Relaxed structures: amorphous SiO2/HfO2 with an oxide layer of 50% B and 50% Ga

Each slab has the added oxide between SiO2 below and HfO2 above. Learned potentials melted, quenched and relaxed it. DFT then relaxed only its middle, for up to 12 steps.

A slab (B4Ga4Hf24O108Si24), relaxed in r2SCAN:
164
Lattice="10.5 0 0 0 10.5 0 0 0 28" pbc="T T F"
O 1.267 0.123 5.033
O 0.49 7.967 5.137
O 6.557 0.323 5.227
O 2.345 2.781 5.205
O 3.813 0.568 5.345
O 9.202 10.196 5.274
O 9.549 5.747 5.525
O 5.148 8.707 5.633
Si 0.176 9.542 5.605
Si 2.338 1.19 5.662
O 1.743 5.409 5.69
O 7.135 4.186 5.851
O 4.388 4.452 5.918
Si 0.481 6.482 5.923
O 7.004 6.656 5.946
Si 5.132 10.328 5.89
Si 2.765 4.144 6.06
Si 8.097 5.47 6.226
Si 7.849 10.387 6.158
Si 6.256 7.944 6.565
Si 5.749 4.013 6.741
O 7.51 8.94 6.829
O 1.971 1.234 7.246
O 0.181 9.492 7.219
O 5.652 2.505 7.295
O 7.8 0.941 7.419
O 5.297 0.058 7.516
O 0.517 6.892 7.497
O 2.685 3.723 7.63
O 8.501 5.274 7.801
O 5.387 7.601 7.895
Si 6.307 1.23 8.067
O 5.978 4.854 8.132
Si 0.326 8.301 8.287
Si 2.272 2.344 8.375
Si 7.373 5.171 8.959
O 1.772 8.524 8.996
O 3.451 1.751 9.306
O 1.136 2.948 9.419
O 9.635 8.405 9.398
Si 5.657 7.302 9.474
O 7.113 6.609 9.622
O 6.373 1.284 9.653
O 7.784 4.205 10.19
O 4.562 6.398 10.29
O 5.873 8.678 10.305
O 3.26 4.131 10.529
Si 1.884 9.174 10.466
O 8.479 0.062 10.591
O 3.153 10.113 10.64
Si 9.61 9.429 10.69
O 0.567 10.14 10.664
Si 3.32 1.194 10.833
Si 1.818 3.399 10.838
Si 7.182 0.918 10.994
Si 4.264 5.145 11.295
O 1.836 7.981 11.535
O 2.065 1.965 11.555
Si 7.218 3.887 11.7
O 5.703 4.499 11.736
O 4.536 1.539 11.764
O 7.434 2.277 11.803
O 1.076 4.402 11.878
Si 5.824 8.835 11.909
O 9.488 8.602 12.096
O 6.387 10.445 12.084
O 4.324 8.582 12.399
Ga 0.459 7.776 12.618
O 3.386 5.509 12.661
O 8.16 4.469 12.917
O 6.82 8.153 12.944
Si 1.85 5.17 13.103
Ga 5.165 0.943 13.333
O 0.958 6.422 13.611
O 5.641 2.513 13.922
Ga 3.913 8.524 14.139
B 8.542 4.401 14.232
O 1.772 4.28 14.511
O 2.198 9.042 14.537
O 4.985 10.063 14.554
O 9.864 4.448 14.658
Hf 6.96 9.069 14.75
O 7.899 0.253 15.127
O 4.95 7.279 15.109
O 7.615 4.248 15.246
B 0.593 4.595 15.228
O 8.12 7.657 15.34
Ga 5.872 3.389 15.369
O 4.703 4.837 15.619
B 5.248 6.134 15.772
B 1.756 8.863 15.81
O 0.892 4.928 16.54
O 1.86 7.663 16.454
O 1.293 9.938 16.589
O 4.097 2.336 16.755
O 6.206 6.2 16.818
O 6.689 2.496 16.858
O 6.617 9.287 16.903
O 1.642 2.338 16.996
O 9.284 2.352 16.965
Hf 8.159 0.595 17.067
Hf 2.888 4.064 17.063
O 9.212 9.367 17.111
O 9.014 5.806 17.174
Hf 2.885 0.694 17.268
Hf 8.195 4.006 17.314
Hf 8.137 7.632 17.293
O 3.694 9.172 17.258
O 3.439 6.091 17.46
Si 2.994 7.675 17.754
Hf 0.184 5.759 18.418
Hf 0.227 9.405 18.449
Hf 0.257 2.344 18.468
Hf 5.472 2.356 18.474
Hf 5.448 9.366 18.513
O 4.339 4.056 18.582
Hf 5.275 5.888 18.604
O 9.688 0.635 18.723
O 4.372 0.654 18.671
O 9.774 7.587 18.702
O 6.905 0.662 18.821
O 9.648 4.06 18.822
O 1.724 0.594 18.913
O 1.717 4.211 18.853
O 6.875 4.187 18.871
O 1.785 7.743 18.901
O 4.321 7.672 18.931
O 6.857 7.616 18.953
O 0.558 2.394 20.58
O 5.804 2.4 20.585
O 0.55 5.898 20.584
O 5.802 5.894 20.57
O 0.551 9.389 20.585
O 5.805 9.39 20.578
O 3.082 2.392 20.779
O 8.331 2.397 20.773
O 3.076 5.894 20.772
O 8.329 5.897 20.782
O 3.079 9.392 20.773
O 8.33 9.398 20.786
Hf 1.967 0.642 21.064
Hf 7.218 0.646 21.069
Hf 1.966 4.143 21.063
Hf 7.215 4.147 21.064
Hf 1.961 7.643 21.067
Hf 7.217 7.645 21.064
Hf 4.55 2.394 22.168
Hf 9.802 2.396 22.162
Hf 4.552 5.893 22.155
Hf 9.8 5.895 22.171
Hf 4.551 9.391 22.161
Hf 9.802 9.395 22.172
O 0.595 0.645 22.535
O 5.844 0.643 22.536
O 0.595 4.147 22.535
O 5.844 4.15 22.536
O 0.594 7.646 22.545
O 5.843 7.64 22.531
O 3.404 0.641 22.592
O 8.655 0.652 22.597
O 3.404 4.145 22.589
O 8.653 4.144 22.592
O 3.403 7.643 22.588
O 8.652 7.646 22.597

A slab (B4Ga4Hf24O108Si24), relaxed in r2SCAN:
164
Lattice="10.5 0 0 0 10.5 0 0 0 29" pbc="T T F"
O 7.506 3.908 5.323
O 5.923 6.235 5.513
O 10.264 2.8 5.601
Si 8.931 3.667 6.109
Si 6.281 4.722 6.084
O 3.517 6.931 6.142
O 1.143 0.468 6.231
O 2.437 2.69 6.237
O 4.933 3.802 6.156
O 5.306 8.948 6.155
O 4.754 1.205 6.449
O 9.44 5.187 6.419
Si 5.055 7.336 6.379
Si 0.943 2.064 6.516
O 1.452 8.335 6.637
Si 3.985 2.627 6.786
O 1.377 5.684 6.962
Si 2.263 7.018 7.145
Si 4.836 10.209 7.113
Si 1.723 9.815 7.216
O 8.547 2.899 7.492
O 3.308 9.922 7.541
O 6.855 5.044 7.574
Si 10.419 5.594 7.641
O 5.298 7.05 7.966
O 0.447 2.175 8.086
O 3.798 2.827 8.39
O 10.167 6.987 8.417
O 5.816 10.239 8.419
Si 6.586 6.3 8.558
O 7.691 7.498 8.623
O 1.031 9.946 8.637
Si 9.658 3 8.671
O 2.628 7.058 8.726
O 10.247 4.505 8.823
O 6.128 2.239 9.479
Si 9.049 7.49 9.511
Si 5.765 0.642 9.761
Si 4.544 2.621 9.793
O 9.246 2.26 10.02
O 9.555 8.93 10.025
O 6.411 5.688 10.055
Si 0.575 9.519 10.098
O 4.247 1.062 10.291
Si 2.647 7.264 10.321
O 1.523 8.36 10.726
O 4.227 3.833 10.782
O 8.707 6.58 10.84
O 0.615 0.393 10.939
O 6.645 10.458 10.916
O 2.369 5.785 10.953
O 4.061 7.77 10.984
Si 10.034 1.55 11.256
Si 7.269 6.037 11.407
Si 3.366 4.789 11.771
O 0.262 2.755 12.014
O 8.897 0.759 12.057
Si 7.31 0.673 12.202
O 6.427 7.222 12.177
O 6.763 2.185 12.382
O 7.42 4.761 12.394
Si 4.809 7.296 12.356
O 4.328 5.766 12.646
O 2.575 3.812 12.75
Si 1.126 3.333 13.249
Si 7.168 3.452 13.329
O 6.981 10.264 13.521
O 4.332 8.318 13.57
O 0.346 4.677 13.745
O 8.591 2.993 14.091
O 1.372 2.115 14.289
O 6.007 3.591 14.431
O 9.372 0.08 14.576
O 9.824 6.632 14.615
B 0.126 5.519 14.793
B 4.608 8.38 14.904
Si 7.825 10.457 14.892
Ga 0.107 1.193 15.18
B 8.839 3.168 15.436
O 5.497 7.402 15.354
O 4.059 1.7 15.457
Ga 2.929 0.416 15.736
Ga 5.733 2.275 15.656
O 7.173 1.115 15.801
O 4.077 9.314 15.792
Ga 8.934 7.502 15.869
O 7.794 9.099 15.873
O 0.685 5.23 16.002
O 1.18 10.368 15.971
O 8.015 3.987 16.113
O 9.87 2.592 16.158
B 6.27 7.36 16.456
O 7.443 6.641 16.584
O 5.708 2.99 17.518
O 9.699 8.136 17.471
O 5.892 8.147 17.572
O 2.497 3.121 17.738
O 2.728 0.419 17.773
Hf 0.866 4.462 17.774
O 2.448 8.401 17.817
O 5.953 0.153 17.928
O 9.435 0.214 17.87
Hf 7.5 4.523 17.854
O 5.708 5.538 17.886
O 2.582 5.636 17.852
O 9.426 5.269 18.041
Hf 0.767 9.55 17.965
Hf 7.714 9.602 17.983
Hf 4.213 9.476 18.087
Hf 4.12 4.272 18.217
O 7.804 2.828 19.038
O 0.483 2.819 19.117
Hf 9.426 1.623 19.329
Hf 2.437 1.743 19.264
Hf 5.941 1.67 19.256
Hf 9.497 6.87 19.274
Hf 2.424 7.002 19.324
O 7.759 8.127 19.338
Hf 5.956 6.917 19.362
O 0.632 8.12 19.516
O 4.224 2.845 19.632
O 4.271 8.102 19.56
O 0.802 0.323 19.68
O 0.785 5.593 19.7
O 4.213 0.325 19.769
O 7.675 0.357 19.772
O 4.185 5.576 19.833
O 7.61 5.624 19.763
O 2.456 1.49 21.429
O 5.957 1.494 21.429
O 9.457 1.489 21.43
O 2.455 6.737 21.413
O 5.953 6.741 21.412
O 9.459 6.738 21.416
O 2.456 4.208 21.614
O 5.958 4.212 21.616
O 9.46 4.208 21.612
O 2.455 9.463 21.62
O 5.958 9.466 21.624
O 9.456 9.462 21.62
Hf 0.706 0.076 21.912
Hf 4.206 0.076 21.911
Hf 7.708 0.078 21.913
Hf 0.708 5.324 21.895
Hf 4.206 5.324 21.895
Hf 7.71 5.324 21.893
Hf 2.457 2.74 23.011
Hf 5.958 2.742 23.011
Hf 9.459 2.742 23.011
Hf 2.455 7.983 23.002
Hf 5.956 7.984 23.002
Hf 9.456 7.986 23.003
O 0.71 1.443 23.388
O 4.208 1.442 23.387
O 7.708 1.444 23.388
O 0.707 3.886 23.43
O 4.206 3.885 23.427
O 7.71 3.887 23.426
O 0.71 6.688 23.372
O 4.205 6.687 23.37
O 7.705 6.689 23.366
O 0.704 9.13 23.433
O 4.205 9.128 23.431
O 7.707 9.13 23.435

A slab (B4Ga4Hf24O108Si24), relaxed in r2SCAN:
164
Lattice="10.5 0 0 0 10.5 0 0 0 29" pbc="T T F"
O 0.204 5.249 5.447
O 2.096 7.242 5.581
O 9.776 2.42 5.702
O 7.091 1.838 5.848
O 10 7.893 5.803
O 7.37 8.236 5.786
O 4.869 7.239 5.917
O 8.949 10.359 5.911
Si 0.604 6.722 6.068
Si 8.625 1.405 6.334
Si 10.411 3.842 6.284
Si 3.409 7.758 6.425
Si 8.78 8.806 6.384
O 3.461 9.398 6.45
O 4.255 3.054 6.452
Si 6.324 7.329 6.638
Si 5.748 2.313 6.735
O 7.015 5.874 6.827
O 1.421 3.504 6.867
O 9.135 4.276 7.197
O 5.224 0.851 7.256
O 2.651 1.291 7.443
Si 2.862 2.906 7.374
Si 3.783 0.12 7.481
O 6.499 3.457 7.607
Si 7.624 4.631 7.651
O 0.657 6.54 7.685
O 3.221 7.095 7.904
O 8.755 1.414 7.977
O 8.639 8.682 8.033
O 6.136 8.044 8.102
Si 1.826 6.92 8.727
O 3.176 3.6 8.832
O 3.758 9.966 8.942
Si 7.291 8.768 8.992
O 7.843 4.937 9.215
O 7.026 10.352 9.24
O 1.531 8.404 9.345
Si 8.16 1.022 9.438
O 2.022 5.754 9.835
Si 2.748 9.291 9.967
O 7.683 2.413 10.138
O 9.973 3.742 10.179
Si 2.818 4.375 10.194
Si 8.351 3.907 10.349
O 9.264 0.33 10.422
O 7.208 8.01 10.462
O 3.634 8.227 10.79
O 2.223 10.467 10.942
O 1.924 3.28 10.965
O 4.064 4.713 11.186
Si 0.408 3.402 11.448
O 8.142 4.574 11.767
Si 9.648 0.551 11.98
Si 6.675 7.621 11.953
O 10.378 2.018 12.101
O 6.035 6.1 12.22
Si 3.893 8.212 12.377
Si 4.532 5.473 12.54
O 5.476 8.582 12.526
O 0.236 9.926 12.476
Si 1.828 10.27 12.499
O 0.45 4.544 12.61
O 3.585 6.726 12.899
O 7.946 7.773 12.944
O 8.417 0.582 13.008
O 2.836 9.165 13.119
O 2.06 1.068 13.405
Ga 7.662 4.507 13.466
O 6.814 2.91 13.661
O 4.546 4.588 13.884
Si 0.246 4.256 14.185
B 8.316 7.317 14.162
Ga 8.535 1.87 14.284
O 9.221 3.627 14.302
O 7.956 6.008 14.601
O 1.286 3.148 14.723
Si 1.358 1.544 14.773
O 5.201 0.464 14.853
O 10.306 0.961 14.963
Ga 5.802 2.167 14.999
O 9.11 7.965 15.046
O 0.302 5.543 15.111
B 4.089 4.353 15.203
B 5.596 9.835 15.436
Ga 9.908 9.618 15.525
O 1.113 9.04 15.551
O 4.473 3.162 15.746
O 7.555 1.846 15.844
O 4.419 8.977 15.833
O 6.788 9.366 15.803
O 3.344 5.239 15.929
O 2.387 1.144 15.97
Hf 9.296 5.909 16.402
Hf 2.434 9.662 16.749
B 4.534 8.022 16.819
O 9.2 10.005 17.182
O 9.188 4.106 17.332
O 5.682 7.566 17.37
O 0.428 6.659 17.453
O 3.334 7.76 17.504
O 6.426 3.83 17.602
Hf 2.227 5.644 17.565
Hf 7.761 2.409 17.744
O 1.506 3.776 17.662
O 8.439 7.227 17.666
Hf 7.474 9.023 17.727
O 1.13 0.287 17.845
O 6.751 0.521 17.949
Hf 2.353 1.943 18.049
O 3.685 0.106 18.142
O 3.882 5.476 18.795
O 9.303 2.027 19.002
O 4.039 2.411 18.998
Hf 10.153 0.049 19.172
Hf 5.257 0.594 19.212
Hf 10.369 3.947 19.153
Hf 5.307 3.971 19.16
Hf 4.976 7.137 19.277
Hf 9.987 7.262 19.257
O 5.975 9.049 19.496
O 8.787 9.063 19.463
O 9.211 5.493 19.619
O 1.266 5.605 19.602
O 1.254 2.163 19.693
O 6.501 2.269 19.697
O 6.276 5.764 19.685
O 0.919 8.962 19.661
O 5.208 0.369 21.312
O 10.46 0.37 21.311
O 5.208 3.869 21.313
O 10.459 3.868 21.308
O 5.209 7.368 21.31
O 10.458 7.374 21.31
O 2.487 0.373 21.505
O 7.737 0.366 21.51
O 2.487 3.872 21.507
O 7.735 3.865 21.507
O 2.486 7.374 21.502
O 7.736 7.37 21.508
Hf 1.373 2.122 21.793
Hf 6.622 2.116 21.797
Hf 1.373 5.623 21.79
Hf 6.622 5.617 21.795
Hf 1.37 9.123 21.791
Hf 6.622 9.118 21.796
Hf 3.956 0.37 22.897
Hf 9.21 0.368 22.898
Hf 3.959 3.871 22.898
Hf 9.21 3.867 22.894
Hf 3.956 7.371 22.893
Hf 9.209 7.37 22.896
O 0.004 2.122 23.267
O 2.811 2.122 23.322
O 5.253 2.118 23.27
O 8.062 2.119 23.324
O 0.005 5.622 23.264
O 2.813 5.623 23.317
O 5.255 5.622 23.27
O 8.065 5.617 23.319
O 0 9.123 23.266
O 2.806 9.122 23.321
O 5.247 9.118 23.264
O 8.058 9.119 23.329

A slab (B4Ga4Hf24O108Si24), relaxed in r2SCAN:
164
Lattice="10.5 0 0 0 10.5 0 0 0 29" pbc="T T F"
O 7.592 0.254 5.479
O 5.003 0.852 5.469
O 8.409 8.034 5.484
O 10.147 10.115 5.705
O 2.281 0.068 5.755
O 4.732 4.597 5.919
O 7.334 5.437 5.856
O 6.743 2.852 6.025
Si 8.635 9.6 6.007
Si 6.46 1.243 6.139
O 3.147 2.494 6.222
O 2.041 4.934 6.193
Si 3.574 0.929 6.268
O 9.927 5.965 6.289
Si 8.407 6.592 6.315
Si 6.264 4.363 6.474
Si 3.355 4.049 6.607
Si 0.918 10.482 6.654
Si 0.693 5.272 7.06
O 0.814 1.424 7.376
O 8.428 9.501 7.616
O 3.861 0.274 7.743
O 6.341 0.931 7.732
O 0.218 3.897 7.725
O 7.872 6.981 7.807
O 5.873 8.886 7.923
O 0.94 9.397 7.857
O 6.105 4.55 8.106
O 3.555 4.084 8.233
O 1.153 6.205 8.288
Si 7.405 8.448 8.311
Si 5.293 10.36 8.384
Si 0.314 2.493 8.466
O 9.287 2.164 8.859
Si 4.897 4.13 9.147
Si 1.436 9.164 9.355
O 2.458 7.901 9.615
Si 1.103 6.917 9.731
O 1.278 2.477 9.793
O 0.156 8.288 9.913
O 7.512 8.656 9.913
O 5.407 10.334 9.973
O 4.801 5.422 10.095
O 2.021 10.458 10.08
O 4.986 2.877 10.203
Si 8.993 1.673 10.415
O 7.691 0.771 10.529
Si 6.84 9.918 10.658
Si 1.289 1.196 10.802
O 10.234 0.724 10.888
O 0.589 6.011 10.952
B 4.564 6.097 11.238
O 8.947 2.888 11.476
O 3.34 6.474 11.621
O 8.62 5.449 11.668
Si 5.196 2.849 11.85
O 5.687 6.412 12.001
O 6.571 3.662 12.109
Si 9.961 6.28 12.107
O 3.807 9.65 12.132
O 6.494 9.544 12.179
O 1.916 1.414 12.267
Si 8.115 4.033 12.278
O 5.32 1.339 12.445
O 9.431 7.79 12.463
Ga 3.122 8.025 12.486
O 4.027 3.53 12.724
Si 5.136 10.271 12.746
Ga 0.062 9.043 13.07
B 5.756 6.943 13.222
O 1.523 8.083 13.214
O 0.028 5.548 13.469
O 0.032 0.25 13.661
Si 1.511 0.957 13.79
O 4.675 7.633 13.802
O 8.421 4.128 13.893
O 6.884 6.761 13.947
Ga 3.598 3.211 14.445
O 5.199 9.894 14.351
Si 9.462 5.156 14.622
B 7.868 7.401 14.598
O 1.921 2.292 14.711
O 2.352 10.397 14.705
B 4.878 8.655 14.787
O 7.819 8.761 14.821
O 8.88 6.656 15.134
O 4.445 1.699 15.469
O 4.021 4.477 15.63
O 7.37 0.79 15.77
O 9.985 4.515 15.99
Si 7.919 9.829 16.014
O 4.739 8.36 16.067
Hf 2.786 0.896 16.358
Ga 5.948 1.639 16.477
O 9.446 9.841 16.607
O 6.156 3.287 17.239
O 1.08 1.286 17.417
O 7.301 9.107 17.395
Hf 4.336 4.417 17.525
O 3.216 2.665 17.633
O 2.858 6.131 17.628
O 2.97 9.695 17.572
O 5.36 6.222 17.703
O 8.064 6.194 17.728
Hf 4.031 7.792 17.803
O 8.763 2.644 17.929
Hf 9.439 4.641 17.871
Hf 9.178 7.987 17.91
Hf 9.74 0.848 18.175
O 0.026 6.543 18.225
O 5.924 0.92 18.34
O 10.427 9.294 18.783
O 0.584 4.159 18.896
Hf 6.988 2.771 19.082
Hf 1.888 2.566 19.157
Hf 1.693 5.955 19.197
Hf 6.679 6.126 19.2
Hf 6.649 9.749 19.235
Hf 1.781 9.873 19.249
O 5.405 8.182 19.282
O 5.703 4.341 19.407
O 8.143 0.774 19.63
O 8.201 4.495 19.646
O 2.624 7.924 19.562
O 8.104 8.025 19.628
O 3.026 0.916 19.737
O 0.432 1.104 19.722
O 2.977 4.394 19.659
O 1.773 2.687 21.314
O 7.022 2.69 21.325
O 1.77 6.191 21.318
O 7.017 6.193 21.331
O 1.768 9.682 21.314
O 7.016 9.686 21.327
O 4.302 2.686 21.515
O 9.549 2.688 21.519
O 4.3 6.186 21.512
O 9.546 6.188 21.519
O 4.298 9.684 21.52
O 9.545 9.683 21.523
Hf 3.188 0.934 21.797
Hf 8.437 0.935 21.809
Hf 3.186 4.435 21.797
Hf 8.434 4.436 21.811
Hf 3.183 7.934 21.8
Hf 8.43 7.936 21.813
Hf 0.526 2.684 22.902
Hf 5.771 2.684 22.909
Hf 0.521 6.184 22.905
Hf 5.766 6.185 22.912
Hf 0.525 9.682 22.904
Hf 5.77 9.684 22.912
O 1.819 0.932 23.268
O 4.624 0.936 23.331
O 7.066 0.937 23.28
O 9.879 0.936 23.331
O 1.82 4.431 23.271
O 4.623 4.438 23.328
O 7.066 4.433 23.286
O 9.879 4.438 23.333
O 1.819 7.937 23.278
O 4.623 7.932 23.331
O 7.066 7.94 23.291
O 9.877 7.932 23.335

A slab (B4Ga4Hf24O108Si24), relaxed in r2SCAN:
164
Lattice="10.5 0 0 0 10.5 0 0 0 29" pbc="T T F"
O 1.678 7.81 5.352
O 2.26 10.498 5.585
O 1.025 2.388 5.795
O 1.518 5.007 5.85
O 9.948 6.637 5.817
O 4.038 8.484 6.004
O 7.526 5.428 6.123
Si 1.042 6.544 6.134
Si 2.509 8.99 6.11
Si 2.102 1.363 6.46
O 3.497 2.172 6.45
O 5.747 3.474 6.525
O 9.637 4.157 6.543
O 5.216 6.1 6.485
O 5.687 0.768 6.61
Si 0.705 3.779 6.57
Si 9.001 5.64 6.672
Si 6.244 4.941 6.971
Si 4.938 7.596 7.013
Si 4.978 2.168 7.065
O 6.199 8.6 7.285
O 1.365 6.654 7.733
O 2.074 9.091 7.663
Si 6.011 10.142 7.751
O 1.629 1.094 8.009
O 0.963 3.523 8.172
O 8.922 6.267 8.164
O 7.383 0.137 8.419
O 4.189 7.248 8.381
O 9.574 1.588 8.468
O 6.573 4.87 8.578
O 4.911 2.234 8.708
Si 1.471 7.997 8.658
Si 0.591 2.062 8.812
O 4.709 10.22 8.777
O 10.448 8.305 9.085
Si 8.236 1.189 9.287
O 7.425 2.579 9.408
Si 9.302 7.204 9.432
Si 4.653 1.024 9.753
Si 7.024 4.043 9.914
O 7.91 7.9 9.919
Si 3.957 7.285 9.974
O 2.423 7.86 9.99
O 0.677 1.822 10.402
O 5.212 8.163 10.546
O 10.046 6.365 10.62
O 3.409 1.295 10.734
O 8.336 4.537 10.717
O 8.479 0.588 10.758
O 5.883 0.869 10.759
O 3.966 5.897 10.815
O 5.871 4.121 11.03
Si 6.755 8.014 11.059
Si 9.628 5.078 11.49
Si 7.124 0.389 11.622
O 0.241 3.931 11.668
Si 4.651 4.823 11.841
Si 0.465 2.345 11.919
O 6.863 6.738 11.999
O 7.015 9.327 11.993
O 3.675 3.569 12.131
Si 3.33 2.006 12.207
O 1.811 1.964 12.721
O 7.104 1.299 12.939
O 9.818 1.7 12.873
O 9.424 5.526 13.036
O 4.267 1.183 13.238
O 4.937 5.475 13.327
Ga 6.249 6.704 13.692
B 7.071 0.704 14.161
B 4.577 0.357 14.257
Si 9.714 1.196 14.431
Si 9.34 6.299 14.407
O 7.963 7.164 14.418
O 5.93 0.02 14.545
O 0.089 10.357 14.641
O 0.215 7.168 14.813
O 8.184 0.733 14.914
O 2.363 6.145 15.165
O 3.756 10.283 15.162
O 5.583 7.587 15.265
O 10.085 2.446 15.378
O 5.58 3.013 15.684
O 9.03 5.365 15.7
B 1.177 6.465 15.709
O 6.226 5.266 15.818
Ga 10.382 9.021 15.816
B 6.456 3.945 16.11
Hf 4.118 5.951 16.073
Ga 9.335 3.688 16.403
Hf 7.455 7.019 16.522
Hf 4.926 9.246 16.496
O 8.952 8.297 16.613
Ga 5.057 1.934 17.043
O 7.511 3.584 16.982
O 0.771 6.238 16.958
O 6.061 0.393 17.117
O 3.906 7.525 17.231
O 0.957 9.346 17.262
O 3.321 2.086 17.503
O 3.758 4.712 17.479
O 6.568 8.47 17.639
O 10.415 3.847 17.861
O 3.626 9.854 17.947
Hf 1.989 0.633 18.105
O 7.175 6.006 18.305
O 10.457 0.811 18.471
O 5.723 2.372 18.765
Hf 0.218 5.849 18.844
Hf 6.957 0.608 18.951
Hf 3.427 3.604 19.118
Hf 7.074 3.994 19.143
Hf 10.415 9.041 19.073
O 9.341 7.337 19.162
Hf 3.328 8.259 19.214
O 8.269 2.187 19.298
O 1.479 7.432 19.257
Hf 10.293 2.595 19.416
O 1.853 2.173 19.466
Hf 6.888 7.743 19.48
O 8.505 9.839 19.622
O 1.786 4.768 19.697
O 5.044 7.35 19.715
O 1.821 9.888 19.734
O 5.231 4.583 19.786
O 8.982 4.672 19.772
O 5.579 10.023 19.781
O 0.027 8.725 21.346
O 3.527 8.72 21.347
O 7.024 8.722 21.348
O 0.027 3.471 21.362
O 3.525 3.47 21.358
O 7.027 3.47 21.36
O 3.526 0.746 21.542
O 7.026 0.746 21.546
O 0.026 0.751 21.544
O 0.027 5.997 21.542
O 3.527 5.994 21.553
O 7.027 5.994 21.552
Hf 1.776 4.879 21.842
Hf 5.276 4.88 21.843
Hf 8.777 4.879 21.844
Hf 1.775 10.131 21.829
Hf 5.275 10.13 21.828
Hf 8.776 10.133 21.828
Hf 0.027 2.213 22.942
Hf 3.526 2.212 22.938
Hf 7.026 2.212 22.94
Hf 0.027 7.467 22.929
Hf 3.527 7.468 22.934
Hf 7.027 7.469 22.934
O 1.777 3.505 23.314
O 5.275 3.505 23.313
O 8.775 3.505 23.316
O 1.775 8.758 23.3
O 5.274 8.759 23.301
O 8.773 8.758 23.297
O 1.776 1.063 23.36
O 5.275 1.063 23.358
O 8.776 1.063 23.362
O 1.772 6.318 23.364
O 5.277 6.318 23.367
O 8.78 6.319 23.364

A slab (B4Ga4Hf24O108Si24), relaxed in r2SCAN:
164
Lattice="10.5 0 0 0 10.5 0 0 0 29" pbc="T T F"
O 5.72 2.302 5.32
O 0.426 2.668 5.255
O 3.056 2.138 5.378
O 8.345 2.953 5.408
O 6.562 4.777 5.886
Si 6.883 3.196 6.016
Si 9.728 3.36 6.116
Si 4.426 1.811 6.168
Si 1.737 2.535 6.211
O 10.031 4.957 6.241
O 4.343 6.039 6.21
O 3.531 8.483 6.289
O 1.696 6.511 6.389
O 4.562 0.267 6.545
Si 3.181 6.99 6.79
Si 5.746 5.693 6.935
O 1.871 3.975 6.98
Si 0.891 5.282 7.081
O 1.403 1.349 7.287
O 6.633 6.939 7.423
Si 4.098 9.515 7.412
O 4.299 2.592 7.592
O 6.863 2.815 7.61
O 9.836 2.84 7.67
O 9.449 0.381 8.145
Si 0.095 1.511 8.243
O 5.412 4.876 8.296
O 5.341 8.984 8.301
Si 5.512 3.273 8.411
O 3.284 7.019 8.425
O 7.892 8.933 8.473
O 0.522 5.616 8.62
Si 6.588 8.017 8.627
O 2.936 9.624 8.563
Si 8.387 10.264 9.216
Si 2.723 8.23 9.374
O 1.107 8.033 9.495
O 7.074 0.633 9.588
O 0.67 1.832 9.739
O 5.607 2.811 9.921
Si 0.45 6.59 9.903
O 6.167 7.224 9.973
O 9.403 6.522 10.402
O 9.121 9.855 10.601
Si 6.3 1.562 10.687
O 3.653 8.019 10.698
O 4.27 5.409 10.889
Si 4.878 6.929 10.938
O 2.136 3.817 11.086
Si 1.208 2.448 11.162
O 1.282 6.351 11.314
O 5.007 0.795 11.357
O 2.308 1.368 11.806
O 7.355 2.04 11.761
Si 3.444 4.414 11.873
Si 8.71 6.272 11.883
O 10.395 2.784 12.033
O 7.981 4.856 12.025
Si 9.142 9.116 12.018
O 8.126 7.828 12.162
Si 3.865 1.494 12.298
O 0.147 8.593 12.308
O 4.223 3.08 12.408
Ga 8.634 3.132 12.365
O 5.511 7.096 12.39
Si 0.663 7.084 12.638
O 9.868 6.205 13.053
O 8.757 10.228 13.149
O 3.23 5.261 13.271
O 4.037 0.791 13.768
O 1.62 7.179 13.891
Ga 5.543 8.015 13.86
O 8.661 2.016 14.047
B 8.893 0.686 14.094
Si 2.965 6.45 14.328
O 5.876 9.811 14.387
B 4.713 0.094 14.698
O 4.012 7.597 14.666
O 7.399 4.099 14.977
O 6.855 7.506 15.095
O 1.54 9.899 15.33
O 9.054 0.198 15.424
Ga 7.143 5.752 15.563
O 2.822 5.712 15.812
Hf 7.371 9.432 15.895
O 4.338 0.038 16.007
O 9.189 8.306 16.026
Hf 8.038 2.624 16.062
Ga 10.488 9.633 16.12
O 3.527 3.307 16.203
B 9.716 7.026 16.243
O 6.88 0.958 16.445
O 8.824 5.983 16.43
O 0.528 6.887 16.39
O 9.949 2.635 16.489
O 5.511 5.32 16.544
Si 3.944 4.817 16.568
Hf 2.616 9.956 16.991
B 3.549 2.358 17.216
O 2.366 1.644 17.47
O 2.896 8.063 17.619
O 6.865 9.161 17.763
O 4.673 2.231 17.931
O 7.699 3.84 17.905
Hf 1.791 6.369 17.945
O 0.592 9.841 17.904
Hf 0.513 2.501 18.05
O 3.625 5.172 18.139
Hf 5.683 0.508 18.154
O 0.687 4.485 18.22
Hf 9.225 5.333 18.503
O 3.948 10.139 18.559
Hf 5.761 5.442 18.728
O 7.542 6.513 18.817
O 10.327 6.974 18.799
O 9.579 2.121 19.25
O 6.884 1.239 19.423
O 5.246 7.112 19.575
Hf 7.187 8.336 19.736
Hf 3.716 8.497 19.729
Hf 0.419 8.659 19.741
Hf 7.756 2.887 19.841
O 2.099 7.122 19.784
O 5.99 4.195 20.136
O 9.007 9.219 20.114
O 5.662 9.522 20.217
O 8.999 4.564 20.255
O 2.074 9.661 20.275
O 0.38 3.116 21.89
O 3.883 3.116 21.887
O 7.39 3.114 21.89
O 0.38 8.368 21.88
O 3.882 8.368 21.88
O 7.386 8.363 21.882
O 0.38 0.394 22.074
O 3.884 0.394 22.076
O 7.383 0.391 22.071
O 0.378 5.642 22.082
O 3.88 5.641 22.083
O 7.383 5.64 22.083
Hf 2.128 4.527 22.373
Hf 5.631 4.529 22.374
Hf 9.13 4.523 22.377
Hf 2.13 9.78 22.36
Hf 5.632 9.777 22.364
Hf 9.132 9.774 22.36
Hf 0.38 1.859 23.47
Hf 3.883 1.863 23.469
Hf 7.384 1.856 23.469
Hf 0.379 7.115 23.466
Hf 3.879 7.116 23.466
Hf 7.381 7.113 23.469
O 2.133 3.154 23.844
O 5.63 3.155 23.844
O 2.128 8.408 23.832
O 5.627 8.409 23.838
O 9.131 8.406 23.838
O 2.131 0.713 23.889
O 5.636 0.712 23.892
O 9.13 0.708 23.89
O 9.132 3.151 23.852
O 2.128 5.966 23.897
O 5.631 5.968 23.896
O 9.129 5.964 23.899
